Relaxed structures from a DFT study of interstitial H near the interface of Al2O3 on Si(001)

They can include metastable forms and reference structures, such as a clean host or a free molecule. Learned potentials proposed many of the starting structures, and made any amorphous part.

A periodic cell (Al54H5O93Si104, net moment 1 μB), relaxed in HSE06:
256
Lattice="10.8885 0 0 0 10.8885 0 0.0498 0.3116 31.9149" pbc="T T T"
O 1.449 4.245 0.087
O 4.044 7.113 0.12
Si 8.151 2.461 0.174
H 8.39 3.925 0.293
Si 5.1 5.926 0.528
Si 5.987 10.433 0.502
Si 0.244 5.292 0.56
Si 10.651 0.521 0.691
Si 2.56 3.196 0.729
Si 3.042 8.263 0.734
Si 7.739 8.794 0.669
Si 6.866 1.396 1.808
Si 1.385 6.979 1.818
Si 6.816 6.98 1.84
Si 9.494 9.745 1.897
Si 1.424 1.573 1.99
Si 4.106 4.364 1.997
Si 4.314 9.684 2.016
Si 9.769 4.298 2.163
Si 2.852 0.174 3.245
Si 5.532 2.879 3.154
Si 8.216 5.647 3.229
Si 0.044 8.353 3.177
Si 8.218 0.209 3.331
Si 2.715 5.685 3.328
Si 5.563 8.284 3.38
Si 0.106 2.858 3.459
Si 4.177 1.568 4.602
Si 6.87 4.242 4.568
Si 9.576 7.018 4.597
Si 1.432 9.697 4.566
Si 9.575 1.521 4.723
Si 1.455 4.284 4.725
Si 4.124 6.983 4.685
Si 6.901 9.692 4.694
Si 0.09 0.145 5.987
Si 5.507 0.188 5.991
Si 2.835 2.903 6.016
Si 8.208 2.922 6.004
Si 5.51 5.59 5.966
Si 0.04 5.652 5.993
Si 8.265 8.35 6.03
Si 2.766 8.362 5.992
Si 1.439 1.527 7.342
Si 6.87 6.963 7.336
Si 4.133 9.713 7.347
Si 6.867 1.544 7.367
Si 4.18 4.257 7.366
Si 9.58 4.278 7.354
Si 1.421 6.995 7.359
Si 9.632 9.702 7.373
Si 2.777 0.166 8.717
Si 8.257 0.178 8.706
Si 0.057 2.89 8.691
Si 5.514 2.907 8.726
Si 2.801 5.618 8.694
Si 8.228 5.625 8.718
Si 5.503 8.335 8.689
Si 0.08 8.35 8.73
Si 4.142 1.533 10.046
Si 1.427 4.253 10.036
Si 6.889 9.691 10.042
Si 9.596 1.536 10.095
Si 6.88 4.258 10.08
Si 4.159 6.968 10.073
Si 9.589 7.005 10.061
Si 1.421 9.701 10.104
Si 5.544 0.198 11.367
Si 2.764 2.869 11.391
Si 8.204 2.884 11.448
Si 0.067 5.633 11.371
Si 5.557 5.635 11.443
Si 2.785 8.316 11.427
Si 8.23 8.342 11.441
Si 0.051 0.163 11.478
Si 4.182 4.198 12.692
Si 9.566 4.313 12.712
Si 4.207 9.707 12.675
Si 1.424 1.539 12.815
Si 6.851 1.506 12.835
Si 1.403 6.952 12.781
Si 9.541 9.702 12.849
Si 6.924 6.984 12.855
Si 2.841 5.536 14.005
Si 10.859 2.957 14.059
Si 5.546 8.436 14.101
Si 2.877 11.01 14.06
Si 5.468 2.882 14.163
Si 8.294 5.589 14.224
Si 10.895 8.291 14.16
Si 8.168 0.165 14.268
Si 4.17 6.983 15.259
Si 1.458 4.206 15.357
Si 1.46 9.683 15.356
Si 9.513 1.671 15.515
Si 6.852 4.21 15.529
Si 4.117 1.494 15.554
Si 9.615 6.958 15.678
Si 6.787 9.699 15.706
Si 0.484 0.618 16.388
Si 2.168 2.298 16.557
Si 5.714 5.918 16.639
Si 2.685 8.142 16.61
Si 0.529 5.814 16.75
Si 7.966 2.734 17.037
Si 7.992 8.118 17.016
Si 5.611 0.443 17.077
O 1.581 7.025 17.139
O 6.868 6.93 17.27
O 6.98 1.389 17.496
H 0.176 0.332 17.819
H 4.939 5.366 17.765
O 3.595 8.715 17.799
O 2.166 2.36 18.22
O 0.441 5.047 18.195
O 8.533 8.764 18.386
O 8.292 3.346 18.469
O 5.207 0.38 18.71
Al 1.054 3.621 19.245
Al 1.606 0.847 19.273
O 1.478 10.027 19.284
Al 7.03 0.886 19.395
Al 3.725 8.257 19.453
O 8.785 0.604 19.601
O 2.488 4.662 19.604
O 5.423 7.597 19.62
O 0.347 2.042 19.7
Al 1.15 6.041 19.744
O 5.402 4.692 19.82
O 7.91 5.603 19.856
Al 8.646 9.632 19.928
O 2.238 7.467 19.99
Al 7.632 3.766 20.137
Al 6.25 6.139 20.054
O 10.681 7.198 20.089
O 6.58 2.289 20.303
O 6.908 10.161 20.295
Al 4.45 0.208 20.392
Al 0.849 8.771 20.35
O 2.904 1.046 20.479
Al 9.828 1.588 20.634
Al 3.897 4.417 20.575
O 0.259 4.672 20.56
Al 9.109 6.628 20.694
O 4.287 9.404 20.677
O 10.165 9.617 20.809
Al 6.023 8.721 20.953
O 8.065 8.1 21.075
O 9.063 3.121 21.153
O 4.135 3.02 21.616
O 6.112 6.581 21.801
O 5.233 0.717 21.907
Al 2.818 1.891 22.036
O 3.405 5.481 22.006
O 10.579 0.914 22.066
Al 5.851 2.481 22.054
O 6.926 4.035 22.05
Al 10.415 4.443 22.125
O 1.37 9.172 22.111
O 9.069 5.687 22.221
O 1.529 3.103 22.354
Al 10.645 10.008 22.519
O 6.215 9.12 22.723
Al 4.654 6.445 22.757
O 7.361 1.655 22.905
Al 8.185 8.42 22.885
Al 6.666 10.915 22.913
Al 8.322 3.104 22.96
Al 2.158 4.634 22.961
O 0.708 5.597 23.037
Al 7.212 5.553 23.096
O 9.978 8.279 23.172
O 2.155 0.886 23.3
O 3.975 7.941 23.259
O 8.345 10.19 23.264
O 10.071 3.177 23.418
Al 2.414 8.734 23.413
Al 0.443 1.836 23.466
Al 10.891 6.975 23.941
O 5.257 2.698 23.951
O 5.473 5.535 23.989
O 7.639 7.124 23.962
O 7.956 4.332 24.3
Al 4.963 9.155 24.271
O 10.791 10.732 24.254
O 2.954 4.122 24.426
O 5.708 10.801 24.481
O 1.455 7.81 24.585
Al 4.721 4.171 24.689
O 3.178 9.747 24.695
Al 9.166 10.4 24.834
Al 2.073 0.401 25.051
Al 5.013 1.382 25.057
O 1.002 2.043 25.259
O 10.252 6.146 25.351
Al 8.873 5.048 25.582
O 5.697 8.267 25.641
O 3.389 1.539 25.659
Al 7.388 7.645 25.655
O 8.57 8.98 25.707
Al 2.298 3.116 25.832
O 8.542 0.524 26.156
Al 1.97 8.402 26.217
O 5.813 1.941 26.537
O 4.467 4.304 26.459
O 7.727 6.067 26.458
O 1.429 10.185 26.454
O 1.841 4.866 26.605
O 9.913 4.217 26.774
O 3.45 7.41 26.759
Al 0.268 5.717 26.915
Al 7.326 1.318 27.094
Al 3.401 5.674 27.059
O 0.766 7.491 27.209
Al 5.183 8.095 27.418
Al 8.218 9.727 27.351
Al 4.685 2.814 27.646
O 2.723 2.841 27.706
O 7.233 8.259 27.668
Al 0.401 10.813 27.763
O 7.963 2.685 27.931
Al 9.683 2.947 27.919
O 9.919 9.69 27.966
Al 7.592 6.554 28.186
O 7.048 10.881 28.201
O 10.612 1.492 28.302
O 5.642 6.52 28.266
O 4.689 9.415 28.369
Al 10.608 8.1 28.518
O 9.385 6.869 28.609
O 0.477 5.211 28.692
O 4.407 1.33 28.787
Al 1.887 4.185 28.788
O 3.312 5.248 28.832
O 5.573 3.757 28.877
Al 2.682 1.526 28.955
O 1.771 10.928 28.965
Al 5.451 10.739 29.126
Al 7.263 3.53 29.346
O 7.915 5.153 29.305
Al 4.997 5.36 29.411
O 9.841 3.467 29.623
Al 9.777 5.362 29.64
O 1.62 2.707 29.856
O 0.524 8.597 29.909
Al 10.836 2.073 30.141
Al 1.361 9.95 30.417
O 7.395 2.525 30.726
O 5.657 10.83 30.854
O 5.491 5.522 31.041
O 0.366 0.469 31.054
O 10.257 5.92 31.212
H 8.223 8.734 31.205
O 2.579 9.62 31.539
H 3.391 2.865 31.552
O 9.762 2.066 31.873

A periodic cell (Al54H5O93Si104, charge -1), relaxed in HSE06:
256
Lattice="10.8885 0 0 0 10.8885 0 0.0498 0.3116 31.9149" pbc="T T T"
O 9.675 1.691 0.012
O 3.98 7.101 0.151
Si 2.938 3.08 0.428
H 0.849 4.227 0.54
Si 5.09 5.953 0.525
Si 5.957 10.412 0.516
Si 8.303 2.574 0.558
Si 10.669 0.492 0.686
Si 10.815 5.387 0.669
Si 2.964 8.249 0.721
Si 7.72 8.793 0.7
Si 1.442 1.722 1.806
Si 1.292 6.969 1.824
Si 6.809 1.338 1.857
Si 6.737 7.027 1.878
Si 9.479 9.746 1.918
Si 9.342 4.206 1.974
Si 4.128 4.333 1.963
Si 4.225 9.704 1.998
Si 2.767 0.257 3.165
Si 5.501 2.864 3.187
Si 10.886 8.354 3.203
Si 10.863 2.921 3.258
Si 2.663 5.64 3.259
Si 8.06 5.641 3.258
Si 8.17 0.167 3.362
Si 5.47 8.32 3.385
Si 1.385 9.746 4.531
Si 4.106 1.564 4.589
Si 6.779 4.241 4.623
Si 1.337 4.273 4.628
Si 4.042 6.967 4.647
Si 9.507 6.993 4.579
Si 9.551 1.553 4.652
Si 6.834 9.676 4.714
Si 0.031 0.17 5.955
Si 5.445 0.193 5.987
Si 2.724 2.904 5.958
Si 8.179 2.921 5.986
Si 5.411 5.595 5.979
Si 10.874 5.645 5.967
Si 8.198 8.318 6.024
Si 2.708 8.377 5.951
Si 1.377 1.528 7.33
Si 6.82 1.549 7.347
Si 4.07 4.252 7.34
Si 9.538 4.276 7.345
Si 6.802 6.949 7.34
Si 1.362 7.008 7.325
Si 4.08 9.704 7.334
Si 9.57 9.707 7.335
Si 2.724 0.164 8.699
Si 8.202 0.176 8.688
Si 5.446 2.913 8.69
Si 10.896 2.891 8.69
Si 2.731 5.63 8.683
Si 8.176 5.617 8.708
Si 5.451 8.335 8.688
Si 0.022 8.359 8.701
Si 4.096 1.531 10.027
Si 1.374 4.259 10.034
Si 9.54 7.008 10.042
Si 6.842 9.692 10.037
Si 9.544 1.531 10.084
Si 6.821 4.252 10.062
Si 4.106 6.965 10.065
Si 1.369 9.7 10.086
Si 5.498 0.201 11.36
Si 2.726 2.872 11.379
Si 8.15 2.88 11.434
Si 5.512 5.635 11.435
Si 10.904 5.64 11.365
Si 2.737 8.32 11.416
Si 8.19 8.342 11.433
Si 10.896 0.164 11.468
Si 4.149 4.193 12.689
Si 9.517 4.311 12.7
Si 4.165 9.708 12.67
Si 1.388 1.54 12.803
Si 6.808 1.504 12.833
Si 1.363 6.953 12.774
Si 6.885 6.984 12.849
Si 9.505 9.7 12.844
Si 10.822 2.958 14.044
Si 2.807 5.536 13.995
Si 5.513 8.441 14.096
Si 2.845 11.018 14.059
Si 5.436 2.882 14.171
Si 8.256 5.586 14.222
Si 10.867 8.297 14.158
Si 8.131 0.163 14.263
Si 1.426 4.203 15.344
Si 4.145 6.978 15.25
Si 1.437 9.688 15.359
Si 9.486 1.666 15.504
Si 6.828 4.203 15.543
Si 4.089 1.493 15.568
Si 9.588 6.957 15.667
Si 6.754 9.702 15.71
Si 0.452 0.618 16.394
Si 2.137 2.302 16.565
Si 5.687 5.916 16.642
Si 2.674 8.146 16.607
Si 0.512 5.82 16.736
Si 7.96 2.724 17.05
Si 7.97 8.115 17.008
Si 5.592 0.45 17.104
O 1.558 7.037 17.12
O 6.846 6.928 17.259
O 6.968 1.387 17.511
H 0.131 0.33 17.82
H 4.91 5.373 17.771
O 3.597 8.7 17.795
O 2.151 2.374 18.225
O 0.449 5.052 18.175
O 8.529 8.764 18.364
O 8.33 3.331 18.472
O 5.195 0.386 18.738
Al 1.607 0.866 19.286
Al 1.004 3.642 19.269
O 1.485 10.047 19.274
Al 7.028 0.866 19.428
Al 3.745 8.246 19.453
O 8.784 0.582 19.608
O 5.437 7.584 19.63
O 0.332 2.045 19.701
O 2.441 4.664 19.66
Al 1.142 6.059 19.747
O 5.346 4.716 19.826
O 7.921 5.568 19.876
Al 8.654 9.589 19.931
O 2.245 7.477 19.983
Al 6.259 6.115 20.082
O 10.692 7.226 20.078
Al 7.704 3.739 20.168
O 6.604 2.3 20.306
O 6.922 10.123 20.292
Al 4.424 0.218 20.43
Al 0.862 8.79 20.353
O 2.881 1.065 20.513
O 0.143 4.731 20.513
Al 3.87 4.422 20.616
Al 9.836 1.545 20.652
Al 9.168 6.548 20.723
O 4.287 9.403 20.676
O 10.175 9.62 20.805
Al 6.023 8.704 20.965
O 8.115 8.057 21.076
O 9.104 3.081 21.185
O 4.133 3.014 21.651
O 6.145 6.585 21.813
O 5.282 0.714 21.895
Al 2.719 1.979 22.035
O 3.435 5.506 22.033
O 10.608 0.887 22.066
Al 5.87 2.488 22.076
O 6.963 4.03 22.058
O 1.382 9.197 22.117
O 1.497 3.26 22.22
Al 10.54 4.363 22.163
O 9.121 5.625 22.258
Al 10.624 9.99 22.527
O 6.222 9.12 22.719
Al 4.701 6.441 22.784
O 7.414 1.642 22.894
Al 8.228 8.392 22.877
Al 6.699 10.911 22.887
Al 8.364 3.102 22.98
Al 2.206 4.666 23.007
Al 7.262 5.536 23.121
O 0.748 5.614 23.064
O 10.017 8.268 23.189
O 8.372 10.172 23.209
O 2.09 0.983 23.322
O 4.006 7.929 23.268
Al 2.453 8.741 23.398
O 10.11 3.108 23.477
Al 0.344 1.672 23.625
O 5.367 2.711 23.966
O 5.518 5.516 23.997
Al 0.037 6.97 23.988
O 7.665 7.123 23.965
O 8.009 4.321 24.326
Al 5.006 9.177 24.255
O 10.698 10.807 24.263
O 3.01 4.023 24.401
O 5.806 10.809 24.491
O 1.492 7.845 24.588
O 3.26 9.823 24.578
Al 4.762 4.157 24.715
Al 9.079 10.465 24.826
Al 2.223 0.427 25.066
Al 5.138 1.402 25.084
O 1.047 1.97 25.377
O 10.285 6.143 25.397
O 3.499 1.535 25.615
Al 8.906 5.061 25.618
O 5.705 8.274 25.637
Al 7.395 7.659 25.659
O 8.541 9.029 25.671
Al 2.322 3.119 25.902
O 8.518 0.579 26.182
Al 1.992 8.362 26.241
O 1.825 4.893 26.441
O 7.725 6.073 26.439
O 1.507 10.163 26.406
O 4.506 4.34 26.471
O 5.879 1.998 26.586
O 3.472 7.383 26.749
O 9.896 4.24 26.873
Al 3.327 5.624 27.049
Al 0.323 5.673 26.995
Al 7.35 1.351 27.211
O 0.819 7.468 27.226
Al 8.238 9.743 27.341
Al 5.173 8.063 27.408
O 7.291 8.266 27.645
O 2.839 2.807 27.667
Al 4.708 2.853 27.694
Al 0.441 10.843 27.685
O 9.967 9.697 27.89
Al 9.691 2.964 28.014
O 7.977 2.634 28.187
Al 7.625 6.565 28.165
O 7.069 10.858 28.237
O 10.592 1.474 28.309
O 5.71 6.545 28.284
O 4.705 9.388 28.371
O 9.457 6.846 28.511
Al 10.636 8.113 28.48
O 4.453 1.316 28.818
O 0.604 5.232 28.817
O 3.346 5.311 28.8
Al 2.711 1.546 28.901
O 1.783 10.932 28.917
O 5.596 3.778 28.969
Al 5.454 10.719 29.13
O 7.984 5.193 29.275
Al 5.004 5.414 29.422
Al 7.275 3.629 29.525
Al 1.991 4.415 29.574
Al 9.819 5.391 29.626
O 9.931 3.482 29.699
O 1.642 2.601 29.894
O 0.514 8.594 29.893
Al 10.862 2.015 30.123
Al 1.357 9.955 30.364
O 5.714 10.849 30.854
O 0.315 0.416 31.033
O 5.577 5.655 31.024
O 7.501 3.164 31.155
O 2.673 4.494 31.186
O 10.156 6.045 31.189
H 8.189 8.707 31.24
O 2.553 9.61 31.51
H 3.858 2.305 31.788

A periodic cell (Al54H4O93Si104), relaxed in r2SCAN:
255
Lattice="10.8885 0 0 0 10.8885 0 0.0498 0.3116 31.9149" pbc="T T T"
O 9.628 1.627 0.001
O 1.403 4.21 0.033
O 3.999 7.106 0.099
Si 8.284 2.546 0.522
Si 0.192 5.267 0.488
Si 5.087 5.94 0.504
Si 6.01 10.392 0.511
Si 10.638 0.44 0.617
Si 2.527 3.161 0.654
Si 7.733 8.733 0.661
Si 3.007 8.243 0.755
Si 9.507 4.146 1.833
Si 1.343 6.928 1.796
Si 6.775 6.959 1.85
Si 6.821 1.321 1.854
Si 1.398 1.518 1.908
Si 4.085 4.322 1.927
Si 9.496 9.683 1.871
Si 4.301 9.662 2.013
Si 5.474 2.831 3.141
Si 2.812 0.147 3.214
Si 8.181 5.571 3.153
Si 0.016 8.294 3.169
Si 8.194 0.122 3.334
Si 10.866 2.843 3.275
Si 2.691 5.631 3.281
Si 5.532 8.259 3.386
Si 6.83 4.202 4.533
Si 1.4 9.66 4.54
Si 4.12 1.531 4.588
Si 1.358 4.227 4.614
Si 9.533 6.943 4.554
Si 9.552 1.494 4.662
Si 4.082 6.938 4.658
Si 6.873 9.637 4.707
Si 5.472 5.55 5.941
Si 0.055 0.119 5.95
Si 5.47 0.155 5.976
Si 2.742 2.868 5.957
Si 8.177 2.879 5.965
Si 10.894 5.599 5.954
Si 2.732 8.324 5.969
Si 8.232 8.273 6.012
Si 1.393 1.491 7.326
Si 6.833 1.514 7.343
Si 4.112 4.218 7.316
Si 9.544 4.236 7.327
Si 6.828 6.913 7.33
Si 1.381 6.955 7.329
Si 4.098 9.675 7.331
Si 9.595 9.662 7.334
Si 2.743 0.135 8.7
Si 8.221 0.141 8.682
Si 0.018 2.857 8.679
Si 5.464 2.879 8.689
Si 2.763 5.588 8.674
Si 8.196 5.583 8.705
Si 0.045 8.319 8.704
Si 5.471 8.302 8.68
Si 4.11 1.506 10.03
Si 1.39 4.227 10.025
Si 9.555 6.978 10.045
Si 6.854 9.664 10.034
Si 9.558 1.502 10.082
Si 6.836 4.223 10.061
Si 4.123 6.937 10.062
Si 1.386 9.67 10.088
Si 5.512 0.176 11.364
Si 2.736 2.846 11.381
Si 8.166 2.854 11.437
Si 0.035 5.613 11.367
Si 5.527 5.61 11.436
Si 2.754 8.293 11.421
Si 8.203 8.319 11.435
Si 0.021 0.137 11.47
Si 4.154 4.176 12.69
Si 9.529 4.291 12.707
Si 4.174 9.688 12.678
Si 1.396 1.517 12.806
Si 6.821 1.483 12.839
Si 1.372 6.934 12.783
Si 6.894 6.966 12.853
Si 9.514 9.68 12.851
Si 2.819 5.523 14.007
Si 10.837 2.943 14.053
Si 5.523 8.424 14.106
Si 2.845 10.992 14.07
Si 5.44 2.865 14.169
Si 8.266 5.575 14.23
Si 10.872 8.278 14.173
Si 8.145 0.148 14.279
Si 4.144 6.976 15.266
Si 1.436 4.196 15.359
Si 1.428 9.674 15.386
Si 9.495 1.662 15.522
Si 6.817 4.203 15.54
Si 4.093 1.477 15.569
Si 9.591 6.945 15.693
Si 6.764 9.684 15.725
Si 0.454 0.612 16.427
Si 2.148 2.294 16.572
Si 2.67 8.138 16.631
Si 5.684 5.915 16.655
Si 0.516 5.807 16.756
Si 7.953 2.74 17.038
Si 7.973 8.108 17.044
Si 5.592 0.436 17.099
O 1.573 7.014 17.191
O 6.845 6.915 17.316
O 6.972 1.387 17.515
H 4.883 5.376 17.771
O 3.6 8.721 17.806
H 0.145 0.355 17.866
O 2.162 2.374 18.241
O 0.43 5.035 18.202
O 8.53 8.766 18.411
O 8.285 3.362 18.471
O 5.196 0.387 18.739
Al 1.626 0.868 19.291
Al 1.059 3.638 19.264
O 1.518 10.044 19.294
Al 7.042 0.91 19.401
Al 3.746 8.29 19.468
O 8.807 0.637 19.616
O 2.506 4.684 19.6
O 5.451 7.643 19.619
Al 1.173 6.077 19.722
O 0.377 2.056 19.775
O 5.44 4.722 19.825
O 7.941 5.64 19.851
Al 8.677 9.666 19.94
Al 6.28 6.181 20.03
O 2.267 7.49 20.017
Al 7.635 3.796 20.136
O 10.705 7.248 20.076
O 6.588 2.309 20.316
O 6.928 10.193 20.313
Al 4.465 0.228 20.428
Al 0.875 8.804 20.369
O 2.918 1.068 20.508
Al 3.922 4.448 20.567
O 0.272 4.723 20.56
Al 9.837 1.606 20.682
Al 9.135 6.67 20.681
O 4.302 9.422 20.719
O 10.199 9.682 20.845
Al 6.049 8.748 20.973
O 8.113 8.149 21.088
O 9.079 3.159 21.158
O 4.158 3.057 21.623
O 6.154 6.629 21.796
O 5.247 0.745 21.948
Al 2.837 1.938 22.047
O 6.941 4.077 22.046
O 3.442 5.516 22.004
Al 5.87 2.513 22.068
Al 10.442 4.517 22.128
O 1.409 9.21 22.124
O 10.542 0.964 22.172
O 9.088 5.745 22.224
O 1.553 3.172 22.356
Al 10.693 10.045 22.574
O 6.277 9.166 22.737
Al 4.698 6.463 22.757
O 7.402 1.691 22.897
Al 8.347 3.152 22.95
Al 8.238 8.491 22.888
Al 6.711 10.958 22.943
Al 2.204 4.69 22.984
O 0.75 5.654 23.028
Al 7.247 5.606 23.088
O 10.021 8.316 23.202
O 2.11 0.964 23.303
O 4.041 7.96 23.268
O 10.096 3.276 23.43
Al 2.475 8.744 23.401
O 8.401 10.244 23.359
Al 0.487 1.972 23.466
O 5.29 2.71 23.967
O 5.516 5.565 23.999
Al 0.059 7.014 23.954
O 7.691 7.204 23.972
O 7.967 4.378 24.283
Al 5.001 9.198 24.28
O 2.994 4.144 24.443
O 10.89 10.675 24.351
O 5.78 10.829 24.518
O 1.523 7.822 24.583
O 3.23 9.815 24.619
Al 4.771 4.191 24.712
Al 9.223 10.554 24.917
Al 2.023 0.367 25.025
Al 4.994 1.382 25.06
O 0.946 2.112 25.318
O 10.322 6.163 25.363
Al 8.932 5.07 25.538
O 3.351 1.513 25.594
Al 7.405 7.722 25.638
O 5.725 8.306 25.673
Al 2.363 3.11 25.867
O 8.438 9.241 25.875
O 8.82 1.075 26.025
Al 2.007 8.341 26.242
O 7.792 6.13 26.395
O 4.563 4.233 26.481
O 1.491 10.117 26.474
O 5.809 1.858 26.56
O 9.948 4.091 26.619
O 1.975 4.844 26.701
O 3.477 7.403 26.762
Al 0.351 5.649 26.908
Al 7.347 1.29 27.065
Al 9.684 2.428 27.082
Al 3.661 5.676 27.211
O 0.832 7.43 27.218
Al 5.152 8.053 27.425
Al 8.236 9.521 27.646
O 2.812 2.762 27.696
Al 4.8 2.796 27.733
O 7.185 8.145 27.845
Al 0.498 10.717 27.808
O 8.101 2.559 27.945
O 9.975 9.618 28.049
O 5.442 6.354 28.076
Al 7.704 6.478 28.134
O 10.675 1.431 28.168
O 7.134 10.825 28.153
O 4.725 9.39 28.386
O 9.469 6.814 28.506
Al 10.721 7.999 28.56
Al 1.924 4.128 28.709
O 0.475 5.108 28.657
O 4.453 1.301 28.841
O 5.823 3.643 28.917
O 3.415 5.067 28.927
Al 2.714 1.502 28.976
O 1.853 10.872 28.982
Al 5.471 10.719 29.139
O 7.928 5.194 29.281
Al 7.662 3.468 29.449
Al 5.15 5.204 29.428
Al 9.808 5.262 29.596
O 9.663 3.437 29.742
O 1.564 2.667 29.782
O 0.652 8.524 29.923
Al 10.75 2.088 29.987
Al 1.379 9.942 30.44
O 5.777 10.84 30.836
O 0.285 0.434 30.939
O 5.584 5.627 31.012
O 7.432 3.075 31.131
O 10.29 5.99 31.104
H 8.184 8.674 31.18
H 3.364 2.848 31.464
O 2.562 9.676 31.612
